Relaxed structures: InAs/In0.0625Al0.9375As0.25Sb0.75 on In0.75Al0.25As(001)

Each layer is strained to the substrate's lattice, and an alloy is one quasirandom cell.

Bulk In0.0625Al0.9375As0.25Sb0.75, strained in its (001) plane (15 Al, 4 As, 1 In and 12 Sb atoms), relaxed in r2SCAN+rVV10:
32
Lattice="8.4584 0 0 0 8.4584 0 0 0 12.2726" pbc="T T T"
Al 4.106 4.229 0.834
Al 0.136 4.244 0.857
In 0.095 8.442 0.874
Al 4.116 8.456 0.862
As 2.138 4.25 2.34
Sb 6.335 4.255 2.318
As 2.221 8.44 2.42
Sb 6.243 8.437 2.399
Al 2.146 2.127 3.689
Al 2.216 6.334 3.78
Al 6.338 2.122 3.882
Al 6.222 6.341 3.973
Sb 0.068 2.089 5.339
Sb 0.044 6.364 5.335
Sb 4.179 2.111 5.369
As 4.161 6.361 5.354
Al 4.202 4.343 6.78
Al 0.017 4.23 6.874
Al 4.12 8.36 6.87
Al 0.12 8.449 6.964
Sb 2.146 4.241 8.4
Sb 6.304 4.245 8.386
As 2.145 8.438 8.394
Sb 6.326 8.442 8.404
Al 2.148 2.011 9.84
Al 2.133 6.441 9.861
Al 6.307 2.122 9.978
Al 6.322 6.335 10.003
Sb 4.17 2.095 11.538
Sb 0.052 2.183 11.454
Sb 0.053 6.272 11.455
Sb 4.17 6.36 11.537

A superlattice of the two layers (22 Al, 31 As, 26 In and 17 Sb atoms), relaxed in r2SCAN:
96
Lattice="8.4584 0 0 0 8.4584 0 0 0 37.0149" pbc="T T T"
In 4.207 8.372 0.692
In 0.029 4.238 0.802
In 4.199 4.315 0.751
In 0.023 8.446 0.785
As 6.329 4.25 2.297
As 2.141 8.437 2.324
As 6.319 8.437 2.277
As 2.129 4.251 2.356
In 6.32 2.11 3.834
In 2.137 2.107 3.868
In 6.345 6.348 3.875
In 2.115 6.353 3.913
As 4.238 2.113 5.437
As 8.45 2.112 5.391
As 4.239 6.345 5.447
As 8.449 6.347 5.442
In 4.231 0.002 6.996
In 8.455 0.014 6.977
In 4.231 4.227 6.997
In 8.456 4.216 6.976
As 2.107 0.004 8.541
As 6.35 0.004 8.54
As 2.108 4.226 8.548
As 6.349 4.226 8.545
In 2.109 2.11 10.109
In 6.348 2.111 10.097
In 2.107 6.348 10.104
In 6.349 6.348 10.093
As 4.236 2.1 11.649
As 8.45 2.11 11.667
As 8.449 6.35 11.666
As 4.236 6.359 11.65
In 4.243 0.004 13.233
In 8.441 0.001 13.235
In 4.244 4.226 13.177
In 8.44 4.229 13.215
As 2.131 4.224 14.712
As 2.113 0.007 14.768
As 6.343 0.006 14.829
As 6.322 4.224 14.778
In 2.119 2.141 16.296
In 2.136 6.32 16.271
In 6.329 2.138 16.382
In 6.318 6.321 16.36
As 0.04 6.233 17.837
As 4.181 2.123 17.935
As 0.036 2.221 17.894
As 4.183 6.338 17.925
Al 4.12 8.457 19.24
Al 4.133 4.233 19.27
Al 0.108 4.257 19.298
In 0.095 8.428 19.29
As 2.14 4.255 20.746
Sb 6.333 4.26 20.777
As 2.237 8.438 20.815
Sb 6.232 8.434 20.804
Al 2.15 2.128 22.092
Al 2.222 6.336 22.19
Al 6.336 2.112 22.305
Al 6.217 6.353 22.403
Sb 0.074 2.086 23.753
Sb 4.175 2.108 23.787
Sb 0.05 6.369 23.752
As 4.157 6.366 23.78
Al 4.201 4.342 25.201
Al 0.02 4.23 25.288
Al 4.12 8.363 25.295
Al 0.124 8.451 25.382
Sb 2.145 4.241 26.823
Sb 6.308 4.246 26.806
As 2.145 8.439 26.815
Sb 6.329 8.443 26.825
Al 2.147 2.007 28.263
Al 2.135 6.445 28.283
Al 6.308 2.122 28.401
Al 6.325 6.336 28.425
Sb 0.053 2.175 29.879
Sb 0.058 6.28 29.881
Sb 4.169 2.087 29.961
Sb 4.171 6.367 29.961
Al 0.148 4.243 31.542
Al 4.098 4.228 31.518
In 0.088 8.443 31.591
Al 4.12 8.456 31.575
As 2.141 4.247 33.039
Sb 6.337 4.255 32.975
As 2.223 8.438 33.136
Sb 6.239 8.436 33.132
Al 2.146 2.13 34.404
Al 2.225 6.325 34.5
Al 6.344 2.158 34.575
Al 6.214 6.301 34.668
Sb 0.061 2.121 36.03
Sb 0.032 6.333 36.013
As 4.175 6.312 36.044
Sb 4.194 2.144 36.057
